Relaxed surfaces of NbHf3N4 (Pm-3m)

Miller indices refer to the conventional cell with roughly a = 4.5 Å. A slab's termination, or an adsorbate's site, needn't be the most stable one. Unless it was free, the lattice is the bulk crystal's, which may come from another functional.

A (100) slab (9 Hf, 12 N and 3 Nb atoms), relaxed in r2SCAN with the first 8 atoms held:
24
Lattice="4.4993 0 0 0 4.4993 0 0 0 26.2483" pbc="T T F"
Nb 0 0 11.999
N 2.25 0 11.999
N 0 2.25 11.999
Hf 2.25 2.25 11.999
N 0 0 14.249
Hf 2.25 0 14.249
Hf 0 2.25 14.249
N 2.25 2.25 14.249
N 2.25 0 7.396
N 0 2.25 7.396
Hf 2.25 2.25 7.557
Nb 0 0 7.657
Hf 2.25 0 9.72
Hf 0 2.25 9.72
N 2.25 2.25 9.725
N 0 0 9.776
N 2.25 0 16.496
N 0 2.25 16.496
Hf 2.25 2.25 16.483
Nb 0 0 16.605
Hf 2.25 0 18.641
Hf 0 2.25 18.641
N 2.25 2.25 18.808
N 0 0 18.939

A (310) slab (24 Hf, 32 N and 8 Nb atoms), relaxed in r2SCAN with the first 24 atoms held:
64
Lattice="4.4993 0 0 0 14.2281 0 0 0 25.6711" pbc="T T F"
Nb 0 1.423 11.057
N 2.25 1.423 11.057
Hf 0 8.537 11.057
N 2.25 8.537 11.057
N 0 6.403 11.768
Hf 2.25 6.403 11.768
N 0 13.517 11.768
Hf 2.25 13.517 11.768
Hf 0 4.268 12.48
N 2.25 4.268 12.48
Nb 0 11.382 12.48
N 2.25 11.382 12.48
N 0 2.134 13.191
Hf 2.25 2.134 13.191
N 0 9.248 13.191
Hf 2.25 9.248 13.191
Hf 0 0 13.903
N 2.25 0 13.903
Nb 0 7.114 13.903
N 2.25 7.114 13.903
N 0 4.98 14.614
Hf 2.25 4.98 14.614
N 0 12.094 14.614
Hf 2.25 12.094 14.614
N 0 4.859 7.509
N 0 11.925 7.548
Hf 2.25 11.914 7.619
Hf 2.25 4.934 7.658
N 2.25 2.91 8.23
N 2.25 9.967 8.165
Hf 0 2.871 8.396
Nb 0 9.962 8.475
N 0 0.732 8.787
N 0 7.869 8.869
Hf 2.25 7.918 8.949
Hf 2.25 0.825 9.024
Nb 0 5.901 9.451
Hf 0 12.966 9.54
N 2.25 5.685 9.632
N 2.25 12.823 9.557
N 0 3.656 10.349
Hf 2.25 3.572 10.419
N 0 10.749 10.411
Hf 2.25 10.694 10.392
N 2.25 2.815 15.321
Hf 0 9.942 15.329
N 2.25 9.944 15.326
Nb 0 2.825 15.4
N 0 0.639 16.085
Hf 2.25 0.615 16.139
N 0 7.74 16.095
Hf 2.25 7.741 16.146
Hf 0 5.556 16.661
N 2.25 5.649 16.728
Nb 0 12.615 16.664
N 2.25 12.788 16.745
Hf 2.25 3.533 17.34
Hf 2.25 10.699 17.396
N 0 3.626 17.664
N 0 10.801 17.677
Nb 0 8.767 17.901
Hf 0 1.557 17.992
N 2.25 1.525 18.109
N 2.25 8.672 18.084
